Relaxed structures: R32 Ni3S2(10-11) on I4/mmm Hf3Te2(001)

4 cells of Ni3S2(10-11) on 5 of Hf3Te2(001), with [01-1-1] along [2-10]; the film is strained by +2.8% and +1.8% in the plane and −2.2% along its normal. The learned potential PET-MAD placed the film on the substrate, for up to three pairs of terminations. DFT then relaxed up to 6 Å on each side of the interface, with the rest of the substrate held and the rest of the film rigid, and the same atoms of each slab alone.

The interface (30 Hf, 36 Ni, 24 S and 20 Te atoms), relaxed in r2SCAN+rVV10:
110
Lattice="3.6801 7.3601 0 -7.3601 3.6801 0 0 0 40.96" pbc="T T F"
Te -1.835 1.838 6.617
Te -5.515 5.519 6.617
Te -1.835 5.519 6.617
Te 1.845 5.519 6.617
Te -1.835 9.198 6.617
Hf -7.358 3.678 7.939
Hf -3.678 3.678 7.939
Hf 0.002 3.678 7.939
Hf -3.678 7.358 7.939
Hf 0.002 7.358 7.939
Hf -1.838 1.838 9.623
Hf -5.518 5.518 9.623
Hf -1.838 5.518 9.623
Hf 1.842 5.518 9.623
Hf -1.838 9.198 9.623
Hf 0 0 11.323
Hf -3.68 3.68 11.323
Hf 0 3.68 11.323
Hf -3.68 7.36 11.323
Hf 0 7.36 11.323
Te -1.84 1.84 12.638
Te -5.52 5.52 12.638
Te -1.84 5.52 12.638
Te 1.84 5.52 12.638
Te -1.84 9.2 12.638
Te 0 0 15.721
Te -3.68 3.68 15.721
Te 0 3.68 15.721
Te -3.68 7.36 15.721
Te 0 7.36 15.721
Hf -1.84 1.84 17.035
Hf -5.52 5.52 17.035
Hf -1.84 5.52 17.035
Hf 1.84 5.52 17.035
Hf -1.84 9.2 17.035
Hf -3.686 3.696 18.738
Hf -0.017 3.663 18.733
Hf -3.674 7.379 18.738
Hf -3.67 11.033 18.715
Hf 0.007 7.35 18.758
Hf -1.878 1.816 20.443
Hf -5.516 5.543 20.437
Hf 1.817 5.505 20.442
Hf -1.828 5.543 20.457
Hf -1.792 9.19 20.461
Te -3.653 11.024 21.66
Te -0.062 3.625 21.753
Te -3.673 3.739 21.776
Te -3.687 7.41 21.765
Te 0.038 7.316 21.89
Ni -0.609 2.842 24.534
Ni -4.303 4.58 24.535
Ni 1.128 6.523 24.537
S -0.82 0.597 24.587
S -4.536 2.335 24.62
S 1.092 4.296 24.614
S -2.612 6.037 24.602
Ni -2.541 8.29 24.582
Ni -2.64 1.461 25.482
Ni -6.338 3.279 25.477
Ni -0.775 5.122 25.507
Ni -4.469 6.936 25.483
S -1.691 3.259 26.446
S -5.378 5.085 26.437
S 0.143 6.952 26.468
S -3.551 8.776 26.466
Ni -0.29 1.425 26.555
Ni -3.977 3.24 26.564
Ni 1.562 5.112 26.574
Ni -2.129 6.914 26.574
S -0.828 0.581 28.519
S -4.513 2.412 28.524
Ni -0.794 2.897 28.459
S 1.01 4.256 28.527
Ni -4.478 4.732 28.455
S -2.676 6.087 28.529
Ni 1.049 6.582 28.465
Ni -2.634 8.413 28.457
Ni -2.661 1.493 29.473
Ni -6.341 3.333 29.473
Ni -0.821 5.173 29.473
Ni -4.501 7.013 29.473
S -1.759 3.345 30.409
S -5.439 5.185 30.409
S 0.081 7.025 30.409
S -3.599 8.865 30.409
Ni -0.338 1.5 30.477
Ni -4.018 3.34 30.477
Ni 1.502 5.18 30.477
Ni -2.178 7.02 30.477
S -0.832 0.638 32.45
S -4.512 2.478 32.45
Ni -0.84 2.991 32.355
S 1.008 4.318 32.45
Ni -4.52 4.831 32.355
S -2.672 6.158 32.45
Ni 1 6.671 32.355
Ni -2.68 8.511 32.355
Ni -2.642 1.539 33.443
Ni -6.322 3.379 33.443
Ni -0.802 5.219 33.443
Ni -4.482 7.059 33.443
Ni -0.206 1.669 34.271
Ni -3.886 3.509 34.271
Ni 1.634 5.349 34.271
Ni -2.046 7.189 34.271
S -1.7 3.327 34.39
S -5.38 5.168 34.39
S 0.14 7.007 34.39
S -3.54 8.848 34.39

The strained slab of R32 Ni3S2(10-11) alone (36 Ni and 24 S atoms), relaxed in r2SCAN+rVV10:
60
Lattice="3.6801 7.3601 0 -7.3601 3.6801 0 0 0 23.04" pbc="T T F"
S -0.769 0.65 6.573
S -4.449 2.49 6.573
S 1.071 4.33 6.573
S -2.609 6.17 6.573
Ni -0.592 2.875 6.703
Ni -4.272 4.715 6.703
Ni 1.248 6.555 6.703
Ni -2.432 8.395 6.704
Ni -2.606 1.508 7.536
Ni -6.286 3.348 7.536
Ni -0.766 5.188 7.536
Ni -4.446 7.029 7.536
S -1.698 3.32 8.523
S -5.378 5.16 8.523
S 0.142 7 8.523
S -3.538 8.84 8.523
Ni -0.28 1.429 8.618
Ni -3.96 3.269 8.618
Ni 1.56 5.109 8.618
Ni -2.12 6.949 8.618
Ni -0.791 2.92 10.509
Ni -4.471 4.76 10.509
Ni 1.049 6.6 10.509
Ni -2.631 8.44 10.509
S -0.827 0.599 10.573
S -4.507 2.439 10.573
S 1.013 4.279 10.573
S -2.667 6.119 10.573
Ni -2.655 1.521 11.521
Ni -6.336 3.361 11.521
Ni -0.816 5.201 11.521
Ni -4.496 7.041 11.521
Ni -0.333 1.528 12.525
Ni -4.013 3.368 12.525
S -1.754 3.373 12.457
S -5.434 5.213 12.457
Ni 1.507 5.208 12.525
Ni -2.173 7.048 12.525
S 0.086 7.053 12.457
S -3.594 8.893 12.457
Ni -0.835 3.019 14.403
Ni -4.515 4.859 14.403
Ni 1.005 6.699 14.403
Ni -2.675 8.539 14.403
S -0.827 0.666 14.498
S -4.507 2.506 14.498
S 1.013 4.346 14.498
S -2.667 6.186 14.498
Ni -2.637 1.567 15.491
Ni -6.317 3.407 15.491
Ni -0.797 5.247 15.491
Ni -4.477 7.087 15.491
Ni -0.201 1.697 16.319
Ni -3.881 3.537 16.319
Ni 1.639 5.377 16.319
Ni -2.041 7.217 16.319
S -1.695 3.355 16.438
S -5.375 5.196 16.438
S 0.145 7.035 16.438
S -3.535 8.876 16.438
